Relaxed structures from a DFT study of interstitial O in Al7BN8 (Cm)

They can include metastable forms and reference structures, such as a clean host or a free molecule. Learned potentials proposed many of the starting structures, and made any amorphous part.

A periodic cell (Al105B15N120O, charge -1, atomic moments summing to 0.8 μB), relaxed in r2SCAN:
241
Lattice="9.7746 -9.1373 5.2844 -9.7746 -9.1373 -5.2844 4.8652 -9.1373 -10.5552" pbc="T T T"
Al 0.064 -22.854 -13.146
Al 0.049 -19.787 -13.142
N -1.873 -19.68 -13.088
N -1.87 -16.882 -13.101
Al -4.817 -16.737 -13.147
N 0.763 -15.229 -12.368
N 0.812 -21.318 -12.304
B -2.445 -18.276 -12.29
N 0.641 -18.271 -12.288
N -4.225 -15.226 -12.282
Al -2.38 -15.227 -12.273
N 2.901 -15.241 -10.956
N 2.967 -21.31 -10.686
N -1.899 -18.265 -10.692
N -1.898 -12.188 -10.688
Al 0.116 -21.315 -10.551
Al 0.011 -18.258 -10.56
Al -4.889 -15.225 -10.566
Al 0.162 -15.232 -10.568
Al 0.01 -12.196 -10.554
N 3.125 -24.364 -10.543
N 3.131 -18.248 -10.54
N -1.732 -15.225 -10.549
Al 4.778 -15.248 -10.493
N 3.118 -12.228 -10.506
Al 2.489 -22.867 -9.653
N 5.53 -16.76 -9.662
Al -2.377 -16.712 -9.655
Al 2.53 -13.813 -9.668
Al -2.381 -13.739 -9.654
N 5.481 -25.913 -9.646
N 5.483 -22.817 -9.647
N 0.603 -19.771 -9.645
N 5.485 -19.828 -9.642
Al 2.488 -19.742 -9.647
N 0.647 -16.765 -9.64
N -4.263 -16.719 -9.644
Al 2.56 -16.688 -9.638
N -4.266 -13.73 -9.644
N 0.647 -13.694 -9.629
N 5.496 -13.714 -9.646
N 0.603 -10.684 -9.639
Al 2.485 -10.709 -9.636
N 5.475 -10.633 -9.64
N 3.528 -15.193 -8.632
Al 4.958 -22.851 -7.863
Al 0.055 -19.829 -7.868
Al 4.945 -19.771 -7.861
Al 9.833 -19.811 -7.855
Al 0.102 -16.749 -7.869
Al 4.884 -16.704 -7.905
Al 9.844 -16.74 -7.861
Al 4.858 -13.793 -7.884
Al -4.813 -13.696 -7.866
Al 0.096 -13.693 -7.858
Al -4.814 -10.675 -7.878
Al 4.94 -10.679 -7.858
Al 0.05 -10.616 -7.864
N 3.038 -22.977 -7.807
N 7.908 -22.711 -7.816
N 7.917 -19.921 -7.805
N 3.02 -19.733 -7.794
N -1.824 -16.623 -7.807
N 7.942 -16.627 -7.803
N -1.827 -13.823 -7.807
N 7.933 -13.832 -7.803
N -6.732 -10.796 -7.802
N 3.02 -10.694 -7.784
N -1.861 -10.526 -7.82
N 3.039 -7.464 -7.806
N 3.01 -17.123 -7.709
O 2.954 -13.215 -7.649
Al 2.54 -15.301 -7.054
Al 2.49 -21.353 -6.977
N 0.649 -21.334 -6.997
N 5.703 -21.315 -7.019
B 7.334 -21.316 -7.007
N 10.421 -21.327 -6.995
B 2.41 -18.376 -6.975
N 0.785 -18.319 -7.003
N 5.532 -18.251 -7.016
Al 7.367 -18.26 -6.997
N 10.591 -18.276 -7.017
N -4.047 -15.225 -7.024
B -2.415 -15.225 -7.008
N 0.702 -15.218 -7.018
N 5.759 -15.236 -6.999
B 7.343 -15.232 -6.991
N 10.432 -15.227 -6.996
B -7.319 -12.19 -6.999
N -4.224 -12.183 -7.005
Al -2.382 -12.177 -6.993
N 5.495 -12.228 -7.024
Al 7.346 -12.205 -6.999
N 0.791 -12.12 -6.999
B 2.426 -12.02 -6.95
N -4.074 -9.138 -7.036
B -2.442 -9.139 -7.02
N 0.646 -9.11 -6.995
Al 2.487 -9.08 -6.972
N 5.7 -9.14 -7.018
N 2.965 -18.317 -5.367
N 12.742 -18.284 -5.397
N -1.884 -15.225 -5.413
N 7.881 -15.227 -5.389
N -6.786 -12.186 -5.406
N 2.965 -12.114 -5.364
N -1.915 -9.14 -5.431
N 2.986 -6.084 -5.404
N 3.132 -21.335 -5.251
Al 5.01 -21.321 -5.263
Al 0.121 -18.287 -5.252
Al 4.87 -18.276 -5.304
N 8.019 -18.274 -5.269
Al 9.895 -18.275 -5.263
Al 0.017 -15.221 -5.301
N 3.15 -15.21 -5.312
Al 5.036 -15.229 -5.274
Al 9.771 -15.227 -5.279
Al -4.888 -12.186 -5.288
N -1.758 -12.173 -5.261
Al 0.116 -12.157 -5.252
Al 4.869 -12.174 -5.292
N 8.009 -12.18 -5.275
N -6.644 -9.141 -5.276
Al -4.767 -9.144 -5.28
Al -0.015 -9.119 -5.28
Al 5.01 -9.126 -5.26
Al 0.121 -6.086 -5.266
N 3.132 -9.107 -5.248
N 0.604 -19.836 -4.353
N 5.498 -19.772 -4.372
Al 7.378 -19.766 -4.384
Al -2.379 -16.78 -4.377
N 5.491 -16.782 -4.369
Al 7.376 -16.785 -4.381
N 0.621 -16.723 -4.378
Al 2.505 -16.718 -4.4
N 10.386 -16.727 -4.36
Al 12.265 -16.72 -4.367
N -4.259 -13.68 -4.37
Al -2.381 -13.671 -4.377
N 0.617 -13.719 -4.378
Al 2.498 -13.717 -4.402
N 5.492 -13.673 -4.369
Al 7.375 -13.669 -4.38
N 10.383 -13.724 -4.362
N -4.279 -10.683 -4.368
Al -2.397 -10.683 -4.372
N 5.502 -10.678 -4.373
Al 7.382 -10.685 -4.385
Al -7.281 -10.633 -4.379
N 0.602 -10.61 -4.354
Al -7.278 -7.648 -4.389
N -4.287 -7.592 -4.397
Al -2.404 -7.588 -4.418
N 0.615 -7.626 -4.362
Al 2.492 -7.624 -4.357
N 0.614 -4.546 -4.361
Al 2.491 -4.544 -4.36
Al 2.487 -19.853 -4.35
Al 2.485 -10.586 -4.344
Al 0.082 -16.762 -2.597
Al 4.954 -16.74 -2.595
Al 9.834 -16.749 -2.586
Al 0.081 -13.689 -2.596
Al 4.953 -13.711 -2.595
Al 9.836 -13.697 -2.586
Al 0.068 -10.659 -2.578
Al 4.966 -10.639 -2.592
Al -4.821 -7.633 -2.615
Al 0.063 -7.591 -2.581
Al 4.966 -7.618 -2.581
N -1.853 -7.519 -2.614
N -1.852 -4.664 -2.606
Al 0.062 -4.592 -2.579
Al -4.818 -4.549 -2.613
N -1.833 -16.877 -2.532
N 7.917 -16.874 -2.538
N 3.036 -16.621 -2.544
N 3.036 -13.826 -2.546
N -1.835 -13.578 -2.534
N 7.92 -13.576 -2.538
N -1.847 -10.779 -2.527
N 7.918 -10.787 -2.537
N 3.049 -10.52 -2.519
N 3.048 -7.726 -2.518
N 3.042 -4.45 -2.518
N 0.824 -15.226 -1.752
N 5.704 -12.177 -1.752
B -2.444 -6.096 -1.828
N 0.662 -18.274 -1.727
Al 2.502 -18.276 -1.721
Al -2.37 -15.226 -1.716
B 2.453 -15.225 -1.74
N 5.539 -15.225 -1.735
Al 7.379 -15.225 -1.729
N 10.593 -15.223 -1.739
B 12.23 -15.221 -1.725
B -2.425 -12.172 -1.728
N 0.663 -12.178 -1.728
Al 2.503 -12.175 -1.72
B 7.336 -12.175 -1.735
Al -2.38 -9.116 -1.715
N 0.833 -9.133 -1.747
B 2.463 -9.13 -1.717
N 5.56 -9.131 -1.723
Al 7.402 -9.135 -1.708
N 0.642 -6.091 -1.69
Al 2.48 -6.09 -1.686
Al -2.376 -3.07 -1.701
N 0.824 -3.05 -1.739
N 2.977 -15.227 -0.139
N 7.864 -12.175 -0.146
N 3.006 -9.141 -0.128
Al 0.135 -15.227 0.009
Al 4.876 -15.226 -0.02
N 8.018 -15.225 -0.008
Al 0 -12.179 -0.009
N 3.136 -12.179 0.008
Al 5.012 -12.174 0.005
Al 9.762 -12.19 0.003
Al 0.144 -9.137 0.012
Al 4.898 -9.136 -0.005
N 8.021 -9.141 0.027
N 3.155 -6.09 0.024
Al 5.024 -6.09 0.017
Al 0.133 -3.052 0.02
Al 2.498 -13.669 0.897
N 5.491 -13.724 0.89
Al 7.373 -13.727 0.87
Al 2.502 -10.687 0.905
N 5.506 -10.636 0.919
Al 7.386 -10.634 0.916
Al 2.513 -7.587 0.909
N 5.519 -7.637 0.914
Al 2.497 -4.608 0.917
Al 9.846 -10.658 2.708
N 7.932 -10.544 2.768
B 7.352 -9.147 3.561
Al 9.774 -9.139 5.276

A periodic cell (Al105B15N120O, charge +1, atomic moments summing to 0.7 μB), relaxed in r2SCAN:
241
Lattice="9.7746 -9.1373 5.2844 -9.7746 -9.1373 -5.2844 4.8652 -9.1373 -10.5552" pbc="T T T"
Al 0.055 -22.848 -13.138
Al 0.068 -19.781 -13.134
N -1.849 -19.665 -13.075
N -1.848 -16.884 -13.077
Al -4.824 -16.753 -13.131
Al 0.067 -16.768 -13.134
Al 0.062 -13.704 -13.135
N 0.806 -21.319 -12.295
B -2.431 -18.275 -12.277
N 0.662 -18.273 -12.256
N -4.222 -15.252 -12.261
Al -2.381 -15.246 -12.25
N 0.81 -15.234 -12.288
N 2.972 -21.341 -10.745
N -1.893 -18.273 -10.666
N 2.972 -15.206 -10.73
N -1.912 -12.195 -10.67
N 3.17 -18.265 -10.558
Al -4.896 -15.242 -10.551
N 3.119 -24.372 -10.536
Al 0.122 -21.321 -10.534
Al 0.006 -18.274 -10.538
N -1.74 -15.243 -10.522
Al 0.139 -15.238 -10.521
Al -0.014 -12.187 -10.548
N 3.119 -12.169 -10.537
Al 4.858 -9.135 -10.538
Al 2.489 -22.879 -9.657
Al 2.507 -19.788 -9.739
N 5.552 -19.829 -9.695
Al 2.53 -16.75 -9.698
N 5.522 -16.722 -9.677
Al 2.494 -13.66 -9.653
N 5.485 -25.913 -9.625
N 5.48 -22.814 -9.63
N 0.627 -19.777 -9.612
N 0.655 -16.788 -9.587
N -4.273 -16.733 -9.632
Al -2.399 -16.728 -9.64
Al -2.393 -13.751 -9.638
N -4.278 -13.741 -9.632
N 0.615 -13.685 -9.63
N 5.476 -13.731 -9.629
N 0.591 -10.681 -9.637
Al 2.474 -10.682 -9.64
N 5.485 -10.632 -9.626
O 3.248 -16.289 -8.078
N 3.243 -20.175 -8.005
Al 4.963 -22.896 -7.853
Al 5.144 -19.878 -7.914
Al 5.027 -16.676 -7.912
Al -4.817 -13.697 -7.854
Al 0.064 -13.702 -7.858
Al 4.951 -13.661 -7.853
Al -4.821 -10.669 -7.859
Al 0.052 -10.641 -7.86
N 3.043 -23.073 -7.801
N 7.922 -22.731 -7.788
N 7.873 -19.919 -7.798
Al 0.038 -19.825 -7.849
Al 9.802 -19.809 -7.84
N 2.717 -18.886 -7.831
Al 0.041 -16.716 -7.835
Al 9.809 -16.736 -7.841
N -1.852 -16.63 -7.791
N 7.887 -16.622 -7.795
N -1.85 -13.835 -7.794
N 7.914 -13.821 -7.79
N 3.032 -13.467 -7.796
N -6.74 -10.789 -7.775
N 3.029 -10.757 -7.797
Al 4.948 -10.659 -7.848
N -1.868 -10.533 -7.811
N 3.029 -7.51 -7.795
N 5.735 -21.377 -6.991
B 7.343 -21.369 -6.973
N 0.673 -21.316 -6.982
N 10.403 -21.322 -6.986
N 5.447 -18.267 -7.042
Al 7.341 -18.26 -6.984
N 10.56 -18.273 -7.005
N -4.065 -15.23 -7.013
B -2.442 -15.225 -6.989
N 0.68 -15.223 -6.991
N 5.716 -15.193 -7.002
B 7.331 -15.197 -6.982
N 10.405 -15.224 -6.984
Al 2.507 -15.063 -6.993
B -7.323 -12.189 -6.976
N -4.233 -12.181 -6.998
Al -2.392 -12.18 -6.984
N 0.81 -12.168 -7.018
N 5.546 -12.164 -6.982
Al 7.385 -12.169 -6.972
B 2.458 -12.144 -7.02
N -4.079 -9.135 -7.022
B -2.446 -9.136 -7.004
N 0.643 -9.134 -6.996
Al 2.483 -9.136 -6.974
N 5.713 -9.138 -7.002
Al 2.498 -21.527 -6.937
N 0.676 -18.251 -6.845
B 2.127 -18.421 -6.588
N 12.731 -18.271 -5.389
N -1.913 -15.23 -5.401
N 7.853 -15.223 -5.387
N -6.795 -12.183 -5.394
N 2.98 -12.172 -5.395
N -1.913 -9.135 -5.413
N 2.98 -6.101 -5.393
N 2.884 -18.281 -5.313
Al 4.84 -18.282 -5.296
N 7.982 -18.274 -5.263
Al -0.017 -15.217 -5.272
N 3.123 -15.239 -5.274
Al 5.009 -15.223 -5.254
Al 9.754 -15.225 -5.265
Al -4.894 -12.178 -5.278
N -1.751 -12.181 -5.263
Al 0.127 -12.175 -5.262
Al 4.877 -12.172 -5.27
N -6.636 -9.135 -5.252
Al -4.759 -9.136 -5.258
Al -0.013 -9.136 -5.281
N 3.135 -9.137 -5.253
Al 5.009 -9.138 -5.251
Al 0.126 -6.096 -5.261
N 3.121 -21.33 -5.23
Al 5.009 -21.335 -5.246
Al 9.869 -18.273 -5.25
N 8.021 -12.177 -5.243
Al -0.01 -18.264 -5.108
N 5.465 -19.767 -4.371
Al 7.36 -19.769 -4.368
N 5.459 -16.791 -4.372
Al 7.355 -16.784 -4.365
N 10.365 -16.727 -4.352
Al 12.248 -16.722 -4.356
N -4.275 -13.674 -4.362
Al -2.396 -13.668 -4.375
N 0.616 -13.727 -4.365
Al 2.496 -13.724 -4.366
N 5.489 -13.677 -4.354
Al 7.372 -13.666 -4.359
N -4.272 -10.682 -4.361
Al -2.392 -10.689 -4.377
Al 7.377 -10.686 -4.36
Al -7.273 -10.625 -4.361
N 0.613 -10.63 -4.366
Al 2.492 -10.624 -4.365
Al 2.491 -7.651 -4.364
Al -7.273 -7.646 -4.362
N -4.271 -7.59 -4.36
Al -2.391 -7.581 -4.377
N 0.613 -7.64 -4.366
N 0.611 -4.544 -4.359
Al 2.448 -19.887 -4.283
N 0.574 -19.832 -4.32
Al -2.431 -16.764 -4.342
N 0.572 -16.706 -4.317
Al 2.443 -16.674 -4.309
N 10.384 -13.727 -4.346
N 5.502 -10.681 -4.349
Al 2.491 -4.564 -4.338
Al 9.826 -16.765 -2.576
Al 4.947 -16.741 -2.577
Al 0.069 -13.695 -2.587
Al 4.954 -13.716 -2.575
Al 9.834 -13.701 -2.574
Al 0.078 -10.67 -2.592
Al 4.957 -10.647 -2.575
Al 0.078 -7.601 -2.591
Al 4.957 -7.625 -2.574
Al 0.065 -4.577 -2.581
N -1.866 -16.876 -2.509
N 7.906 -16.876 -2.526
Al 0.045 -16.75 -2.536
N 3.029 -16.621 -2.504
N 3.04 -13.836 -2.525
N -1.847 -13.593 -2.542
N 7.922 -13.574 -2.513
N -1.838 -10.783 -2.54
N 7.922 -10.781 -2.508
N 3.046 -10.535 -2.524
N 3.045 -7.736 -2.525
N -1.837 -7.483 -2.541
N -1.85 -4.68 -2.536
N 3.042 -4.444 -2.508
N 0.842 -9.136 -1.761
N 0.649 -18.273 -1.703
Al 2.491 -18.271 -1.684
B 12.233 -15.272 -1.733
Al -2.394 -15.225 -1.703
N 0.819 -15.22 -1.724
B 2.45 -15.223 -1.703
N 5.539 -15.23 -1.716
Al 7.38 -15.229 -1.701
N 10.588 -15.235 -1.734
B -2.419 -12.198 -1.736
N 0.666 -12.186 -1.735
Al 2.503 -12.185 -1.713
N 5.709 -12.183 -1.732
B 7.33 -12.186 -1.709
Al -2.359 -9.13 -1.727
B 2.467 -9.135 -1.737
N 5.547 -9.136 -1.714
Al 7.378 -9.137 -1.686
B -2.419 -6.078 -1.728
N 0.664 -6.087 -1.73
Al 2.501 -6.093 -1.702
N 0.82 -3.05 -1.723
Al -2.396 -3.044 -1.702
N 2.98 -15.227 -0.114
N 7.855 -12.179 -0.113
N 3.006 -9.131 -0.139
Al 0.129 -15.229 0.03
Al 4.881 -15.234 0.004
N 8.024 -15.226 0.02
Al 0.009 -12.189 -0.023
N 3.149 -12.201 0.009
Al 5.017 -12.197 0.023
Al 9.749 -12.188 0.019
Al 0.182 -9.138 -0.005
Al 4.894 -9.133 0.002
Al 0.007 -6.082 -0.018
N 3.14 -6.08 0.02
Al 5.01 -6.08 0.026
Al 0.129 -3.041 0.031
N 7.937 -9.137 0.07
Al 2.502 -13.674 0.918
N 5.502 -13.74 0.925
Al 7.379 -13.743 0.914
Al 2.553 -10.69 0.873
N 5.465 -10.644 0.934
Al 7.338 -10.644 0.944
Al 2.529 -7.582 0.893
N 5.473 -7.628 0.934
Al 2.496 -4.599 0.92
Al 9.818 -10.657 2.747
N 7.908 -10.532 2.774
B 7.329 -9.135 3.577

A periodic cell (Al105B15N120O, charge +3, atomic moments summing to 0.7 μB), relaxed in r2SCAN:
241
Lattice="9.7746 -9.1373 5.2844 -9.7746 -9.1373 -5.2844 4.8652 -9.1373 -10.5552" pbc="T T T"
Al -4.893 -18.259 -15.82
O -1.635 -20.195 -13.358
N -1.772 -16.398 -13.318
Al 0.086 -22.868 -13.11
Al -4.857 -16.679 -13.138
Al 0.065 -13.642 -13.131
N -1.997 -17.614 -12.958
N 0.828 -21.338 -12.265
N 0.576 -18.286 -12.285
N -4.228 -15.202 -12.258
N 0.824 -15.15 -12.246
Al -2.422 -14.975 -12.189
B -2.707 -18.099 -11.769
N 2.969 -21.305 -10.658
N 2.981 -15.205 -10.654
N -1.904 -12.167 -10.657
N 3.111 -24.357 -10.527
Al 0.129 -21.3 -10.514
Al 4.87 -21.298 -10.54
N -1.974 -18.256 -10.519
Al -0.026 -18.258 -10.534
N 3.116 -18.262 -10.523
Al -4.923 -15.199 -10.536
N -1.769 -15.213 -10.509
Al 0.109 -15.193 -10.506
Al 4.884 -15.204 -10.527
Al -0.008 -12.158 -10.536
N 3.153 -12.162 -10.502
Al 2.471 -16.772 -9.674
N 5.521 -25.886 -9.613
Al 2.487 -22.862 -9.632
N 5.487 -22.805 -9.625
Al 2.483 -19.755 -9.622
N 5.49 -19.795 -9.619
N 0.592 -19.742 -9.626
N 0.582 -16.757 -9.637
N -4.306 -16.689 -9.599
N 5.541 -16.695 -9.641
N -4.273 -13.711 -9.635
Al -2.397 -13.691 -9.605
N 0.612 -13.66 -9.615
N 5.513 -13.709 -9.603
Al 2.49 -13.646 -9.624
N 0.62 -10.669 -9.62
Al 2.492 -10.671 -9.627
N 5.544 -10.601 -9.579
Al -2.444 -16.632 -9.53
N 7.85 -16.962 -7.995
Al 4.934 -22.817 -7.853
Al 9.755 -16.789 -7.873
Al -4.823 -13.679 -7.859
Al 4.936 -13.634 -7.851
Al -4.809 -10.659 -7.872
Al 0.069 -10.63 -7.85
N 3.03 -22.957 -7.788
N 7.924 -22.629 -7.805
N 7.935 -19.999 -7.794
Al 0.057 -19.805 -7.84
Al 9.857 -19.809 -7.84
N 3.022 -19.657 -7.784
Al 4.936 -19.739 -7.848
N 2.782 -16.932 -7.769
Al 0.059 -16.725 -7.838
Al 5.871 -16.672 -7.841
N -1.848 -16.601 -7.753
N -1.84 -13.818 -7.781
Al 0.071 -13.695 -7.842
N 3.044 -13.573 -7.785
N -6.724 -10.781 -7.809
N 3.047 -10.756 -7.779
Al 4.938 -10.649 -7.831
N -1.845 -10.519 -7.794
N 3.037 -7.478 -7.793
N 7.927 -13.859 -7.713
N 0.659 -21.302 -6.98
Al 2.497 -21.309 -6.966
N 5.694 -21.29 -7.015
B 7.35 -21.291 -7.033
N 10.445 -21.304 -6.959
N 0.781 -18.27 -6.997
B 2.423 -18.302 -6.969
N 10.585 -18.27 -7
N 5.567 -18.245 -6.976
N 10.381 -15.274 -6.998
N -4.061 -15.204 -7.005
B -2.437 -15.205 -6.962
N 0.656 -15.215 -6.984
Al 2.492 -15.191 -6.951
B -7.306 -12.191 -7.008
N -4.222 -12.172 -7.006
Al -2.387 -12.167 -6.978
N 0.827 -12.166 -7.004
B 2.441 -12.158 -6.965
Al 7.396 -12.219 -6.961
N 5.569 -12.131 -6.975
N -4.052 -9.122 -7.039
B -2.426 -9.131 -7.017
N 0.654 -9.118 -6.995
Al 2.482 -9.113 -6.971
Al 7.431 -18.441 -6.949
N 5.786 -15.071 -6.916
N 5.649 -9.099 -6.856
B 7.277 -14.809 -6.731
N 2.971 -18.267 -5.398
N 12.758 -18.26 -5.368
N -1.919 -15.213 -5.378
N 7.872 -15.137 -5.363
N -6.779 -12.2 -5.444
N 2.972 -12.167 -5.402
N -1.889 -9.132 -5.424
N 2.963 -6.075 -5.393
Al 5.017 -21.295 -5.253
Al 4.87 -18.243 -5.281
Al -0.019 -15.219 -5.261
Al 9.785 -15.208 -5.262
Al -4.877 -12.176 -5.296
N -1.753 -12.186 -5.255
Al 0.114 -12.178 -5.252
Al 4.865 -12.156 -5.258
N -6.597 -9.128 -5.266
Al -4.713 -9.126 -5.285
Al 0.002 -9.126 -5.28
Al 0.132 -6.062 -5.253
N 3.14 -21.306 -5.25
Al 0.112 -18.262 -5.228
N 8.038 -18.259 -5.239
Al 9.915 -18.261 -5.239
N 3.133 -15.214 -5.249
Al 4.987 -15.197 -5.201
N 8.013 -12.121 -5.242
N 3.064 -9.116 -5.226
Al 4.889 -9.111 -5.11
Al -7.27 -7.564 -4.598
Al 2.496 -19.82 -4.361
N 5.501 -19.742 -4.364
Al 7.379 -16.767 -4.362
Al 2.486 -16.714 -4.363
N 5.506 -16.749 -4.366
Al 12.253 -16.709 -4.351
N 0.602 -13.721 -4.352
Al 2.476 -13.72 -4.364
Al -7.226 -10.661 -4.438
N -4.23 -10.671 -4.398
Al -2.356 -10.68 -4.388
N 0.582 -10.63 -4.351
Al 2.451 -10.626 -4.357
N -4.216 -7.566 -4.415
Al -2.323 -7.573 -4.432
Al 2.486 -4.512 -4.362
N 0.615 -19.805 -4.343
Al 7.38 -19.749 -4.342
Al -2.404 -16.774 -4.346
N 0.609 -16.711 -4.35
N 10.374 -16.705 -4.344
N -4.291 -13.662 -4.336
Al -2.398 -13.659 -4.349
N 10.38 -13.709 -4.341
N 5.502 -13.64 -4.338
Al 7.379 -13.604 -4.29
N 5.463 -10.67 -4.318
Al 7.326 -10.71 -4.258
N 0.568 -7.618 -4.341
Al 2.446 -7.614 -4.344
N 0.608 -4.521 -4.343
Al 0.079 -16.753 -2.568
Al 4.968 -16.723 -2.583
Al 9.839 -16.743 -2.566
Al 0.06 -13.685 -2.571
Al 4.949 -13.688 -2.564
Al 9.852 -13.677 -2.556
Al -4.709 -10.722 -2.635
Al 0.061 -10.664 -2.568
Al 0.042 -7.595 -2.561
Al -4.39 -7.548 -2.619
Al 0.084 -4.561 -2.564
N -1.84 -16.88 -2.509
N 7.929 -16.851 -2.527
N 3.05 -16.617 -2.533
N 3.032 -13.807 -2.542
N -1.862 -13.584 -2.5
N 7.936 -13.544 -2.49
N -1.863 -10.787 -2.521
N 7.92 -10.777 -2.471
Al 4.927 -10.643 -2.538
N 3.016 -10.531 -2.537
N 3.022 -7.722 -2.52
Al 4.929 -7.597 -2.534
N -1.928 -7.497 -2.522
N -1.837 -4.685 -2.491
N 3.035 -4.435 -2.528
B 2.464 -15.172 -1.751
N 0.681 -18.259 -1.692
Al 2.524 -18.276 -1.73
Al -2.402 -15.251 -1.699
N 0.824 -15.212 -1.734
N 5.555 -15.204 -1.73
Al 7.393 -15.205 -1.704
N 10.598 -15.212 -1.725
B 12.215 -15.198 -1.696
B -2.421 -12.209 -1.694
N 0.647 -12.174 -1.706
Al 2.486 -12.171 -1.707
N 5.707 -12.165 -1.711
B 7.342 -12.162 -1.67
Al -2.379 -9.177 -1.687
B 2.451 -9.161 -1.737
N 0.797 -9.127 -1.727
N 5.546 -9.121 -1.717
Al 7.381 -9.122 -1.667
N 0.643 -6.083 -1.7
Al 2.489 -6.07 -1.714
B -2.402 -6.003 -1.682
Al -2.357 -3.019 -1.675
N 0.83 -3.031 -1.717
N 3.007 -15.157 -0.201
N 3.004 -9.188 -0.212
N 7.868 -12.164 -0.093
Al 0.117 -15.201 0.018
Al 4.909 -15.193 -0.019
N 8.036 -15.191 0.019
N 3.141 -12.166 0.012
Al 5.017 -12.17 0.039
Al 9.769 -12.163 0.023
Al 0.135 -9.114 0.044
Al 4.904 -9.145 0
N 3.16 -6.074 0.008
Al 5.035 -6.074 0.031
Al 0.163 -3.019 0.045
N 8.015 -9.123 0.051
Al 2.588 -7.651 0.739
N 5.507 -13.719 0.94
Al 7.392 -13.719 0.932
Al 2.5 -13.642 0.896
Al 2.508 -10.684 0.91
N 5.506 -10.626 0.939
Al 7.388 -10.616 0.941
N 5.489 -7.634 0.92
Al 2.523 -4.604 0.92
Al 9.86 -10.633 2.721
N 7.942 -10.519 2.781
B 7.354 -9.125 3.564

A periodic cell (Al42B6N48O, charge +1, atomic moments summing to 0.7 μB), relaxed in r2SCAN:
97
Lattice="9.7657 0 0.0055 4.8829 -9.1373 0.0027 -0.0177 0 -10.5579" pbc="T T T"
Al 9.921 -9.135 -10.546
N 8.019 -3.071 -10.469
Al 9.905 -3.053 -10.547
Al 7.4 -7.667 -9.678
N 5.519 -7.647 -9.653
Al 12.267 -7.575 -9.652
Al 2.521 -4.606 -9.72
N 5.489 -4.58 -9.666
Al 7.372 -4.615 -9.672
N 10.439 -4.6 -9.712
Al 2.488 -1.499 -9.704
N 10.383 -1.496 -9.664
N 10.381 -7.581 -9.641
Al 7.397 -1.552 -9.605
N 5.512 -1.546 -9.612
O 8.259 -5.117 -8.164
Al 4.981 -7.608 -7.881
Al 9.84 -7.638 -7.869
Al 4.855 -4.655 -7.931
Al 9.998 -4.676 -7.938
Al 9.973 -1.503 -7.868
Al 4.818 -1.426 -7.905
N 7.93 -7.85 -7.809
N 12.836 -7.459 -7.806
N 2.973 -4.737 -7.843
N 2.955 -1.414 -7.829
N 8.066 -1.49 -7.729
N 6.598 -3.348 -7.444
N 5.73 -9.115 -7.004
B 7.34 -9.134 -7.015
Al 7.42 -6.218 -7.032
N 10.64 -6.151 -7.004
N 5.584 -6.077 -7.036
B 12.236 -6.111 -7.012
Al 2.499 -3.084 -7.009
N 10.394 -3.103 -7.036
N 5.283 -3.049 -7.031
N 5.564 -0.019 -7.005
Al 12.287 -9.025 -6.948
B 7.629 -2.569 -6.78
N 7.895 -9.126 -5.409
N 12.788 -6.068 -5.403
N 7.957 -2.91 -5.363
Al 5.028 -9.103 -5.258
Al 9.787 -9.124 -5.275
Al 4.919 -6.061 -5.303
Al 9.919 -6.082 -5.271
N 8.04 -6.046 -5.314
N 3.077 -3.027 -5.258
Al 9.862 -3.019 -5.269
N 12.915 -9.089 -5.23
Al 4.922 -3.013 -5.18
N 5.531 -7.555 -4.381
Al 7.41 -7.556 -4.391
N 10.403 -7.623 -4.367
Al 12.285 -7.601 -4.351
N 5.531 -4.551 -4.383
Al 7.408 -4.56 -4.395
Al 2.503 -4.538 -4.366
N 10.391 -4.537 -4.367
Al 2.502 -1.516 -4.366
N 10.402 -1.508 -4.358
N 5.522 -1.484 -4.348
Al 7.402 -1.403 -4.289
Al 4.984 -7.617 -2.604
Al 9.866 -7.597 -2.591
N 7.951 -7.485 -2.56
N 7.948 -4.663 -2.552
Al 4.995 -4.55 -2.585
Al 9.859 -4.571 -2.587
Al 4.979 -1.525 -2.562
Al 9.874 -1.5 -2.574
N 12.834 -7.737 -2.519
N 3.072 -4.437 -2.539
N 3.066 -1.644 -2.537
N 7.957 -1.384 -2.479
N 5.736 -6.091 -1.774
N 5.574 -9.121 -1.727
Al 7.415 -9.125 -1.726
N 10.622 -9.128 -1.739
B 12.249 -9.133 -1.704
B 7.365 -6.112 -1.745
N 10.456 -6.087 -1.74
Al 12.295 -6.09 -1.717
B 2.488 -3.039 -1.74
N 5.58 -3.038 -1.712
Al 7.418 -3.045 -1.675
N 10.615 -3.036 -1.749
N 7.877 -6.12 -0.203
N 3.026 -3.042 -0.149
N 7.883 -0.004 -0.102
Al 4.899 -9.132 -0.017
Al 5.043 -6.119 -0.025
Al 9.777 -6.093 -0.031
N 12.941 -6.11 -0.001
Al 4.918 -3.049 0
N 3.18 -0.014 -0.006
